Relaxed structures: CdHg4Se4Te

In CdHg4Se4Te, a fraction x of the Se atoms was replaced by S. Every composition used one cell of 20 atoms with 8 of these sites, and the atoms and the lattice relaxed.

CdHg4Se4Te (I-4m2), relaxed in PBEsol:
{"group": "I-4m2", "cell": {"a": 4.396, "c": 30.819}, "sites": [["Cd", "2a", 0, 0, 0], ["Hg", "4e", 0, 0, 0.1943], ["Hg", "4e", 0, 0, 0.4036], ["Se", "4f", 0, 0.5, 0.1452], ["Se", "4f", 0, 0.5, 0.5476], ["Te", "2d", 0, 0.5, 0.75]]}

CdHg4Se3STe (C2221), relaxed in PBEsol:
{"group": "C222_1", "cell": {"a": 6.165, "b": 30.547, "c": 6.165}, "sites": [["Cd", "4a", 0.2485, 0, 0.5], ["Hg", "8c", 0.2357, 0.3067, 0.9851], ["Hg", "8c", 0.2488, 0.4016, 0.5], ["S", "4b", 0, 0.3559, 0.75], ["Se", "4b", 0, 0.0489, 0.25], ["Se", "4b", 0, 0.1477, 0.75], ["Se", "4b", 0, 0.4515, 0.25], ["Te", "4b", 0, 0.2501, 0.25]]}

Cd2Hg8Se3S5Te2 (C2), relaxed in PBEsol:
{"group": "C2", "cell": {"a": 6.088, "b": 30.175, "c": 6.088, "beta": 90.0}, "sites": [["Cd", "4c", 0.2415, 0.7479, 0.7586], ["Hg", "4c", 0.2457, 0.6518, 0.244], ["Hg", "4c", 0.2459, 0.3492, 0.7454], ["Hg", "4c", 0.2476, 0.9421, 0.7552], ["Hg", "4c", 0.2491, 0.0589, 0.2531], ["S", "2a", 0, 0.1052, 0], ["S", "2a", 0, 0.7, 0], ["S", "2a", 0, 0.8946, 0], ["S", "2b", 0, 0.3967, 0.5], ["S", "2b", 0, 0.6057, 0.5], ["Se", "2a", 0, 0.2981, 0], ["Se", "2b", 0, 0.2008, 0.5], ["Se", "2b", 0, 0.798, 0.5], ["Te", "2a", 0, 0.501, 0], ["Te", "2b", 0, 0.0001, 0.5]]}

CdHg4SeS3Te (C222), relaxed in PBEsol:
{"group": "C222", "cell": {"a": 6.063, "b": 30.022, "c": 6.065}, "sites": [["Cd", "4k", 0.25, 0.25, 0.7338], ["Hg", "8l", 0.2414, 0.3471, 0.2521], ["Hg", "8l", 0.2469, 0.059, 0.7481], ["S", "4g", 0, 0.3947, 0], ["S", "4h", 0, 0.1067, 0.5], ["S", "4h", 0, 0.2983, 0.5], ["Se", "4g", 0, 0.2024, 0], ["Te", "2a", 0, 0, 0], ["Te", "2c", 0, 0.5, 0.5]]}

CdHg4S4Te (I-4m2), relaxed in r2SCAN:
{"group": "I-4m2", "cell": {"a": 4.298, "c": 29.939}, "sites": [["Cd", "2a", 0, 0, 0], ["Hg", "4e", 0, 0, 0.1899], ["Hg", "4e", 0, 0, 0.4061], ["S", "4f", 0, 0.5, 0.1417], ["S", "4f", 0, 0.5, 0.5463], ["Te", "2d", 0, 0.5, 0.75]]}

CdHg4S4Te (I-4m2), relaxed in PBEsol:
{"group": "I-4m2", "cell": {"a": 4.254, "c": 29.73}, "sites": [["Cd", "2a", 0, 0, 0], ["Hg", "4e", 0, 0, 0.1898], ["Hg", "4e", 0, 0, 0.4061], ["S", "4f", 0, 0.5, 0.1419], ["S", "4f", 0, 0.5, 0.5464], ["Te", "2d", 0, 0.5, 0.75]]}
